Relaxed structures: P-4m2 Ga2AsP(100) [zincblende (110)] on R-3m AgScO2(0001)

4 cells of Ga2AsP(100) on 10 of AgScO2(0001), with [001] along [1-100]; the film is strained by +2.2% and −0.4% in the plane and −0.1% along its normal. The learned potential PET-MAD placed the film on the substrate, for up to three pairs of terminations. DFT then relaxed up to 6 Å on each side of the interface, with the rest of the substrate held and the rest of the film rigid, and the same atoms of each slab alone.

The interface (30 Ag, 24 As, 48 Ga, 60 O, 24 P and 30 Sc atoms), relaxed in r2SCAN+rVV10:
216
Lattice="-4.7991 -2.7708 0 7.9985 -13.8537 0 0 0 53.76" pbc="T T F"
Ag 3.298 -14.713 6.55
Ag 1.699 -11.942 6.55
Ag 0.099 -9.171 6.55
Ag -1.501 -6.401 6.55
Ag -3.1 -3.63 6.55
O 3.213 -16.611 7.943
O 1.614 -13.84 7.943
O 0.014 -11.069 7.943
O -1.586 -8.298 7.943
O -3.185 -5.528 7.943
O 4.786 -13.855 8.023
O 3.186 -11.084 8.023
O 1.587 -8.313 8.023
O -0.013 -5.542 8.023
O -1.613 -2.772 8.023
Sc 6.38 -12.935 8.956
Sc 4.78 -10.164 8.956
Sc 3.18 -7.393 8.956
Sc 1.581 -4.622 8.956
Sc -0.019 -1.852 8.956
Sc 4.817 -15.684 9.08
Sc 3.217 -12.913 9.08
Sc 1.617 -10.142 9.08
Sc 0.018 -7.371 9.08
Sc -1.582 -4.601 9.08
O 3.172 -14.789 10.045
O 6.422 -14.759 10.035
O 1.572 -12.018 10.045
O 4.823 -11.989 10.035
O -0.027 -9.247 10.045
O 3.223 -9.218 10.035
O -1.627 -6.477 10.045
O 1.623 -6.447 10.035
O -3.227 -3.706 10.045
O 0.023 -3.676 10.035
Ag 3.199 -14.777 12.097
Ag 1.6 -12.007 12.097
Ag 4.799 -12.007 12.097
Ag 0 -9.236 12.097
Ag 3.199 -9.236 12.097
Ag -1.6 -6.465 12.097
Ag 1.6 -6.465 12.097
Ag -3.199 -3.694 12.097
Ag 0 -3.694 12.097
Ag -1.6 -0.924 12.097
O 3.199 -14.777 14.164
O 1.6 -12.007 14.164
O 4.799 -12.007 14.164
O 0 -9.236 14.164
O 3.199 -9.236 14.164
O -1.6 -6.465 14.164
O 1.6 -6.465 14.164
O -3.199 -3.694 14.164
O 0 -3.694 14.164
O -1.6 -0.924 14.164
Sc 4.799 -13.854 15.192
Sc 3.199 -11.083 15.192
Sc 6.399 -11.083 15.192
Sc 1.6 -8.312 15.192
Sc 4.799 -8.312 15.192
Sc 0 -5.542 15.192
Sc 3.199 -5.542 15.192
Sc -1.6 -2.771 15.192
Sc 1.6 -2.771 15.192
Sc 0 0 15.192
O 3.199 -12.93 16.221
O 6.399 -12.93 16.221
O 1.6 -10.159 16.221
O 4.799 -10.159 16.221
O 0 -7.389 16.221
O 3.199 -7.389 16.221
O -1.6 -4.618 16.221
O 1.6 -4.618 16.221
O -3.199 -1.847 16.221
O 0 -1.847 16.221
Ag 3.199 -12.93 18.288
Ag 6.399 -12.93 18.288
Ag 1.6 -10.159 18.288
Ag 4.799 -10.159 18.288
Ag 0 -7.389 18.288
Ag 3.199 -7.389 18.288
Ag -1.6 -4.618 18.288
Ag 1.6 -4.618 18.288
Ag -3.199 -1.847 18.288
Ag 0 -1.847 18.288
O 6.364 -12.982 20.341
O 4.77 -10.163 20.325
O 3.124 -7.375 20.34
O 3.135 -12.979 20.352
O 1.515 -10.173 20.352
O -0.102 -7.4 20.363
O 1.396 -4.678 20.365
O -1.671 -4.647 20.387
O -0.163 -1.974 20.366
O -3.271 -1.913 20.363
Sc 6.278 -14.777 21.348
Sc 4.734 -12.017 21.296
Sc 3.147 -9.268 21.298
Sc 1.529 -6.55 21.349
Sc -1.767 -6.549 21.318
Sc -3.366 -3.779 21.32
Sc -0.123 -3.752 21.446
Sc 3.129 -14.794 21.456
Sc 1.552 -12.021 21.457
Sc -0.062 -9.27 21.455
O 1.455 -2.844 22.322
O 4.758 -13.842 22.425
O 3.193 -11.075 22.389
O 6.321 -11.136 22.355
O 1.577 -8.334 22.427
O 4.702 -8.332 22.356
O 3.034 -5.533 22.359
O -0.086 -0.128 22.361
O -0.132 -5.691 22.679
O -1.81 -2.782 22.679
Ag 6.162 -13.059 24.004
Ag 4.545 -10.288 23.981
Ag 2.951 -7.496 24.004
Ag 1.692 -4.551 24.228
Ag 0.078 -1.763 24.228
Ga -0.447 -6.225 24.492
Ga -2.445 -2.767 24.488
P 3.552 -15.389 25.128
P -0.391 -8.573 25.132
P 1.603 -11.969 25.178
P -2.362 -5.023 25.237
Ga 3.674 -13.071 25.37
Ga 1.678 -9.623 25.368
As 1.041 -5.337 26.859
As -0.935 -1.909 26.858
As 5.167 -12.256 27.116
As 3.129 -8.733 27.115
Ga 7.409 -13.358 27.153
Ga 5.34 -9.805 27.188
Ga 3.296 -6.241 27.156
Ga 1.307 -2.899 27.196
Ga -0.139 -6.025 28.969
Ga -2.126 -2.583 28.968
P 3.722 -15.378 29.083
Ga 3.843 -12.995 29.056
P 1.719 -11.894 29.098
Ga 1.827 -9.504 29.056
P -0.298 -8.417 29.084
P -2.287 -4.971 29.088
Ga 7.33 -13.28 30.998
As 5.103 -12.253 30.999
Ga 5.33 -9.816 30.998
As 3.104 -8.789 30.999
Ga 3.33 -6.353 30.998
As 1.104 -5.326 30.999
Ga 1.331 -2.889 30.998
As -0.896 -1.862 30.999
P 3.698 -15.357 32.951
Ga 3.844 -12.957 32.953
P 1.698 -11.894 32.951
Ga 1.844 -9.494 32.953
P -0.302 -8.43 32.951
Ga -0.155 -6.03 32.953
P -2.301 -4.967 32.951
Ga -2.155 -2.567 32.953
Ga 7.33 -13.28 34.906
As 5.103 -12.253 34.907
Ga 5.33 -9.816 34.906
As 3.104 -8.789 34.907
Ga 3.33 -6.353 34.906
As 1.104 -5.326 34.907
Ga 1.331 -2.889 34.906
As -0.896 -1.862 34.907
P 3.698 -15.357 36.859
Ga 3.844 -12.957 36.861
P 1.698 -11.894 36.859
Ga 1.844 -9.494 36.861
P -0.302 -8.43 36.859
Ga -0.155 -6.03 36.861
P -2.301 -4.967 36.859
Ga -2.155 -2.567 36.861
Ga 7.33 -13.28 38.813
As 5.103 -12.253 38.815
Ga 5.33 -9.816 38.813
As 3.104 -8.789 38.815
Ga 3.33 -6.353 38.813
As 1.104 -5.326 38.815
Ga 1.331 -2.889 38.813
As -0.896 -1.862 38.815
P 3.698 -15.357 40.767
Ga 3.844 -12.957 40.769
P 1.698 -11.894 40.767
Ga 1.844 -9.494 40.769
P -0.302 -8.43 40.767
Ga -0.155 -6.03 40.769
P -2.301 -4.967 40.767
Ga -2.155 -2.567 40.769
Ga 7.307 -13.279 42.693
As 5.071 -12.262 42.748
Ga 5.307 -9.816 42.693
As 3.072 -8.798 42.748
Ga 3.308 -6.352 42.693
As 1.072 -5.335 42.748
Ga 1.308 -2.889 42.693
As -0.928 -1.871 42.748
P 3.701 -15.367 44.645
P 1.701 -11.904 44.645
P -0.298 -8.44 44.645
P -2.298 -4.977 44.645
Ga 3.852 -12.971 44.778
Ga 1.853 -9.508 44.778
Ga -0.147 -6.044 44.778
Ga -2.147 -2.581 44.778
Ga 6.965 -13.483 46.176
Ga 4.965 -10.019 46.176
Ga 2.966 -6.556 46.176
Ga 0.966 -3.092 46.176
As 4.956 -12.335 46.892
As 2.956 -8.872 46.892
As 0.957 -5.408 46.892
As -1.043 -1.945 46.892

The strained slab of P-4m2 Ga2AsP(100) [zincblende (110)] alone (24 As, 48 Ga and 24 P atoms), relaxed in r2SCAN+rVV10:
96
Lattice="-4.7991 -2.7708 0 7.9985 -13.8537 0 0 0 35.84" pbc="T T F"
P 3.234 -15.6 6.973
P 1.234 -12.137 6.972
P -0.765 -8.674 6.972
P -2.764 -5.21 6.973
Ga 3.198 -13.312 7.507
Ga 1.199 -9.848 7.506
Ga -0.801 -6.386 7.507
Ga -2.801 -2.921 7.507
Ga 7.015 -13.417 9.03
Ga 5.015 -9.954 9.03
Ga 3.016 -6.49 9.03
Ga 1.016 -3.027 9.03
As 4.789 -12.393 9.062
As 2.79 -8.93 9.062
As 0.79 -5.466 9.062
As -1.21 -2.003 9.062
P 3.364 -15.523 11.022
Ga 3.514 -13.127 11.031
P 1.364 -12.06 11.021
Ga 1.515 -9.664 11.031
P -0.635 -8.596 11.021
Ga -0.485 -6.2 11.031
P -2.635 -5.133 11.022
Ga -2.485 -2.737 11.031
Ga 7.003 -13.426 12.976
As 4.777 -12.399 12.977
Ga 5.004 -9.963 12.976
As 2.777 -8.936 12.977
Ga 3.004 -6.499 12.976
As 0.778 -5.473 12.977
Ga 1.004 -3.036 12.976
As -1.222 -2.009 12.977
P 3.371 -15.504 14.93
Ga 3.518 -13.104 14.932
P 1.372 -12.04 14.93
Ga 1.518 -9.64 14.932
P -0.628 -8.577 14.93
Ga -0.482 -6.177 14.932
P -2.627 -5.113 14.93
Ga -2.481 -2.714 14.932
Ga 7.003 -13.426 16.884
As 4.777 -12.399 16.886
Ga 5.004 -9.963 16.884
As 2.777 -8.936 16.886
Ga 3.004 -6.499 16.884
As 0.778 -5.473 16.886
Ga 1.004 -3.036 16.884
As -1.222 -2.009 16.886
P 3.371 -15.504 18.838
Ga 3.518 -13.104 18.84
P 1.372 -12.04 18.838
Ga 1.518 -9.64 18.84
P -0.628 -8.577 18.838
Ga -0.482 -6.177 18.84
P -2.627 -5.113 18.838
Ga -2.481 -2.714 18.84
Ga 7.003 -13.426 20.792
As 4.777 -12.399 20.793
Ga 5.004 -9.963 20.792
As 2.777 -8.936 20.793
Ga 3.004 -6.499 20.792
As 0.778 -5.473 20.793
Ga 1.004 -3.036 20.792
As -1.222 -2.009 20.793
P 3.371 -15.504 22.746
Ga 3.518 -13.104 22.747
P 1.372 -12.04 22.746
Ga 1.518 -9.64 22.747
P -0.628 -8.577 22.746
Ga -0.482 -6.177 22.747
P -2.627 -5.113 22.746
Ga -2.481 -2.714 22.747
Ga 6.981 -13.426 24.672
As 4.745 -12.408 24.727
Ga 4.981 -9.963 24.672
As 2.745 -8.945 24.727
Ga 2.981 -6.499 24.672
As 0.746 -5.481 24.727
Ga 0.982 -3.036 24.672
As -1.254 -2.018 24.727
P 3.375 -15.514 26.623
P 1.375 -12.05 26.623
P -0.625 -8.587 26.623
P -2.624 -5.124 26.623
Ga 3.526 -13.118 26.757
Ga 1.526 -9.654 26.757
Ga -0.473 -6.191 26.757
Ga -2.473 -2.727 26.757
Ga 6.638 -13.629 28.154
Ga 4.639 -10.166 28.154
Ga 2.639 -6.703 28.154
Ga 0.64 -3.239 28.154
As 4.629 -12.482 28.871
As 2.63 -9.018 28.871
As 0.63 -5.555 28.871
As -1.369 -2.091 28.871

The interface (30 Ag, 24 As, 48 Ga, 60 O, 24 P and 30 Sc atoms), relaxed in r2SCAN+rVV10:
216
Lattice="-4.7991 -2.7708 0 7.9985 -13.8537 0 0 0 53.76" pbc="T T F"
Ag 3.298 -14.713 6.527
Ag 1.699 -11.942 6.527
Ag 0.099 -9.171 6.527
Ag -1.501 -6.401 6.527
Ag -3.1 -3.63 6.527
O 3.213 -16.611 7.92
O 1.614 -13.84 7.92
O 0.014 -11.069 7.92
O -1.586 -8.298 7.92
O -3.185 -5.528 7.92
O 4.786 -13.855 8
O 3.186 -11.084 8
O 1.587 -8.313 8
O -0.013 -5.542 8
O -1.613 -2.772 8
Sc 6.38 -12.935 8.933
Sc 4.78 -10.164 8.933
Sc 3.18 -7.393 8.933
Sc 1.581 -4.622 8.933
Sc -0.019 -1.852 8.933
Sc 4.817 -15.684 9.057
Sc 3.217 -12.913 9.057
Sc 1.617 -10.142 9.057
Sc 0.018 -7.371 9.057
Sc -1.582 -4.601 9.057
O 3.172 -14.789 10.022
O 6.422 -14.759 10.012
O 1.572 -12.018 10.022
O 4.823 -11.989 10.012
O -0.027 -9.247 10.022
O 3.223 -9.218 10.012
O -1.627 -6.477 10.022
O 1.623 -6.447 10.012
O -3.227 -3.706 10.022
O 0.023 -3.676 10.012
Ag 3.199 -14.777 12.074
Ag 1.6 -12.007 12.074
Ag 4.799 -12.007 12.074
Ag 0 -9.236 12.074
Ag 3.199 -9.236 12.074
Ag -1.6 -6.465 12.074
Ag 1.6 -6.465 12.074
Ag -3.199 -3.694 12.074
Ag 0 -3.694 12.074
Ag -1.6 -0.924 12.074
O 3.199 -14.777 14.141
O 1.6 -12.007 14.141
O 4.799 -12.007 14.141
O 0 -9.236 14.141
O 3.199 -9.236 14.141
O -1.6 -6.465 14.141
O 1.6 -6.465 14.141
O -3.199 -3.694 14.141
O 0 -3.694 14.141
O -1.6 -0.924 14.141
Sc 4.799 -13.854 15.169
Sc 3.199 -11.083 15.169
Sc 6.399 -11.083 15.169
Sc 1.6 -8.312 15.169
Sc 4.799 -8.312 15.169
Sc 0 -5.542 15.169
Sc 3.199 -5.542 15.169
Sc -1.6 -2.771 15.169
Sc 1.6 -2.771 15.169
Sc 0 0 15.169
O 3.199 -12.93 16.198
O 6.399 -12.93 16.198
O 1.6 -10.159 16.198
O 4.799 -10.159 16.198
O 0 -7.389 16.198
O 3.199 -7.389 16.198
O -1.6 -4.618 16.198
O 1.6 -4.618 16.198
O -3.199 -1.847 16.198
O 0 -1.847 16.198
Ag 3.199 -12.93 18.265
Ag 6.399 -12.93 18.265
Ag 1.6 -10.159 18.265
Ag 4.799 -10.159 18.265
Ag 0 -7.389 18.265
Ag 3.199 -7.389 18.265
Ag -1.6 -4.618 18.265
Ag 1.6 -4.618 18.265
Ag -3.199 -1.847 18.265
Ag 0 -1.847 18.265
O 6.375 -12.95 20.32
O 4.8 -10.177 20.324
O 3.21 -7.388 20.321
O 1.596 -4.613 20.323
O -3.252 -1.878 20.349
O -0.024 -1.859 20.319
O 3.155 -12.969 20.353
O 1.567 -10.194 20.351
O -0.041 -7.409 20.35
O -1.649 -4.64 20.351
Sc 4.762 -12.024 21.276
Sc 3.176 -9.242 21.284
Sc 1.584 -6.485 21.284
Sc -0.023 -3.725 21.28
Sc -1.639 -0.952 21.256
Sc 3.157 -14.799 21.424
Sc 1.567 -12.018 21.445
Sc -1.619 -6.488 21.45
Sc -3.233 -3.728 21.424
Sc -0.013 -9.247 21.455
O 4.784 -13.859 22.433
O 6.33 -11.16 22.403
O 3.204 -11.077 22.423
O 4.75 -8.369 22.393
O 1.623 -8.302 22.4
O 3.136 -5.568 22.394
O 0.015 -5.543 22.413
O -1.603 -2.787 22.429
O 1.505 -2.79 22.4
O -0.084 -0.047 22.378
Ag 6.158 -13.253 24.006
Ag 4.579 -10.476 23.966
Ag 2.957 -7.549 23.967
Ag 1.263 -4.7 23.969
Ag -0.395 -1.894 23.986
As 0.039 -9.334 25.341
As 1.873 -12.812 25.372
As -2.033 -5.962 25.361
As -4.191 -2.554 25.368
Ga 4.052 -13.945 25.526
Ga -1.908 -3.51 25.544
Ga 2.249 -10.396 25.59
Ga 0.206 -6.907 25.641
P 5.388 -13.161 27.41
Ga 5.606 -10.742 27.447
Ga 3.682 -7.234 27.403
Ga 1.617 -3.785 27.432
P -0.589 -2.77 27.433
P 3.476 -9.644 27.477
P 1.502 -6.185 27.478
Ga -0.447 -0.371 27.472
Ga 4.247 -13.823 29.418
As 2.033 -12.795 29.424
Ga 2.267 -10.345 29.415
As 0.048 -9.322 29.428
Ga 0.28 -6.886 29.412
As -1.96 -5.869 29.424
Ga -1.746 -3.44 29.421
As -3.977 -2.411 29.417
P 5.434 -13.139 31.372
Ga 5.58 -10.739 31.374
P 3.434 -9.676 31.372
Ga 3.58 -7.276 31.374
P 1.434 -6.212 31.372
Ga 1.581 -3.813 31.374
P -0.565 -2.749 31.372
Ga -0.419 -0.349 31.374
Ga 4.266 -13.833 33.326
As 2.04 -12.806 33.328
Ga 2.267 -10.369 33.326
As 0.04 -9.342 33.328
Ga 0.267 -6.906 33.326
As -1.959 -5.879 33.328
Ga -1.732 -3.442 33.326
As -3.959 -2.415 33.328
P 5.434 -13.139 35.28
Ga 5.58 -10.739 35.282
P 3.434 -9.676 35.28
Ga 3.58 -7.276 35.282
P 1.434 -6.212 35.28
Ga 1.581 -3.813 35.282
P -0.565 -2.749 35.28
Ga -0.419 -0.349 35.282
Ga 4.266 -13.833 37.234
As 2.04 -12.806 37.236
Ga 2.267 -10.369 37.234
As 0.04 -9.342 37.236
Ga 0.267 -6.906 37.234
As -1.959 -5.879 37.236
Ga -1.732 -3.442 37.234
As -3.959 -2.415 37.236
P 5.434 -13.139 39.188
Ga 5.58 -10.739 39.19
P 3.434 -9.676 39.188
Ga 3.58 -7.276 39.19
P 1.434 -6.212 39.188
Ga 1.581 -3.813 39.19
P -0.565 -2.749 39.188
Ga -0.419 -0.349 39.19
Ga 4.266 -13.833 41.142
As 2.04 -12.806 41.143
Ga 2.267 -10.369 41.142
As 0.04 -9.342 41.143
Ga 0.267 -6.906 41.142
As -1.959 -5.879 41.143
Ga -1.732 -3.442 41.142
As -3.959 -2.415 41.143
P 5.425 -13.162 43.096
Ga 5.58 -10.763 43.087
P 3.425 -9.699 43.096
Ga 3.58 -7.299 43.087
P 1.426 -6.236 43.096
Ga 1.581 -3.836 43.087
P -0.574 -2.772 43.096
Ga -0.419 -0.372 43.087
Ga 4.273 -13.831 45.091
As 2.049 -12.807 45.057
Ga 2.274 -10.368 45.091
As 0.049 -9.344 45.057
Ga 0.274 -6.904 45.091
As -1.951 -5.88 45.057
Ga -1.726 -3.441 45.091
As -3.95 -2.417 45.057
Ga 5.266 -10.949 46.624
Ga 3.266 -7.486 46.624
Ga 1.266 -4.022 46.624
Ga -0.733 -0.559 46.624
P 5.295 -13.242 47.151
P 3.296 -9.779 47.151
P 1.296 -6.316 47.151
P -0.704 -2.852 47.151

The strained slab of P-4m2 Ga2AsP(100) [zincblende (110)] alone (24 As, 48 Ga and 24 P atoms), relaxed in r2SCAN+rVV10:
96
Lattice="-4.7991 -2.7708 0 7.9985 -13.8537 0 0 0 35.84" pbc="T T F"
As 1.833 -12.918 6.968
As -0.165 -9.454 6.969
As -2.166 -5.99 6.969
As -4.165 -2.527 6.969
Ga 3.838 -14.069 7.699
Ga 1.839 -10.607 7.699
Ga -0.161 -7.142 7.699
Ga -2.161 -3.679 7.699
Ga 5.524 -10.785 9.082
Ga 3.525 -7.322 9.082
Ga 1.525 -3.858 9.082
Ga -0.474 -0.395 9.082
P 5.376 -13.18 9.214
P 3.376 -9.716 9.214
P 1.377 -6.253 9.214
P -0.623 -2.789 9.214
As 1.95 -12.848 11.109
As -0.049 -9.384 11.11
As -2.05 -5.921 11.109
As -4.049 -2.457 11.109
Ga 4.186 -13.866 11.168
Ga 2.186 -10.403 11.168
Ga 0.186 -6.939 11.168
Ga -1.813 -3.476 11.168
P 5.369 -13.177 13.093
Ga 5.516 -10.777 13.095
P 3.37 -9.714 13.093
Ga 3.516 -7.314 13.095
P 1.37 -6.25 13.093
Ga 1.516 -3.851 13.095
P -0.63 -2.787 13.093
Ga -0.483 -0.387 13.095
Ga 4.202 -13.871 15.047
As 1.976 -12.844 15.049
Ga 2.203 -10.407 15.047
As -0.024 -9.38 15.049
Ga 0.203 -6.944 15.047
As -2.023 -5.917 15.049
Ga -1.797 -3.48 15.047
As -4.023 -2.453 15.049
P 5.369 -13.177 17.001
Ga 5.516 -10.777 17.003
P 3.37 -9.714 17.001
Ga 3.516 -7.314 17.003
P 1.37 -6.25 17.001
Ga 1.516 -3.851 17.003
P -0.63 -2.787 17.001
Ga -0.483 -0.387 17.003
Ga 4.202 -13.871 18.955
As 1.976 -12.844 18.956
Ga 2.203 -10.407 18.955
As -0.024 -9.38 18.956
Ga 0.203 -6.944 18.955
As -2.023 -5.917 18.956
Ga -1.797 -3.48 18.955
As -4.023 -2.453 18.956
P 5.369 -13.177 20.909
Ga 5.516 -10.777 20.91
P 3.37 -9.714 20.909
Ga 3.516 -7.314 20.91
P 1.37 -6.25 20.909
Ga 1.516 -3.851 20.91
P -0.63 -2.787 20.909
Ga -0.483 -0.387 20.91
Ga 4.202 -13.871 22.863
As 1.976 -12.844 22.864
Ga 2.203 -10.407 22.863
As -0.024 -9.38 22.864
Ga 0.203 -6.944 22.863
As -2.023 -5.917 22.864
Ga -1.797 -3.48 22.863
As -4.023 -2.453 22.864
P 5.361 -13.2 24.817
Ga 5.516 -10.801 24.808
P 3.361 -9.737 24.817
Ga 3.516 -7.337 24.808
P 1.361 -6.274 24.817
Ga 1.516 -3.874 24.808
P -0.638 -2.81 24.817
Ga -0.483 -0.411 24.808
Ga 4.209 -13.869 26.812
As 1.984 -12.845 26.778
Ga 2.209 -10.406 26.812
As -0.015 -9.382 26.778
Ga 0.21 -6.942 26.812
As -2.015 -5.918 26.778
Ga -1.79 -3.479 26.812
As -4.015 -2.455 26.778
Ga 5.201 -10.987 28.345
Ga 3.202 -7.524 28.345
Ga 1.202 -4.061 28.345
Ga -0.797 -0.597 28.345
P 5.231 -13.28 28.872
P 3.231 -9.817 28.872
P 1.232 -6.354 28.872
P -0.768 -2.89 28.872
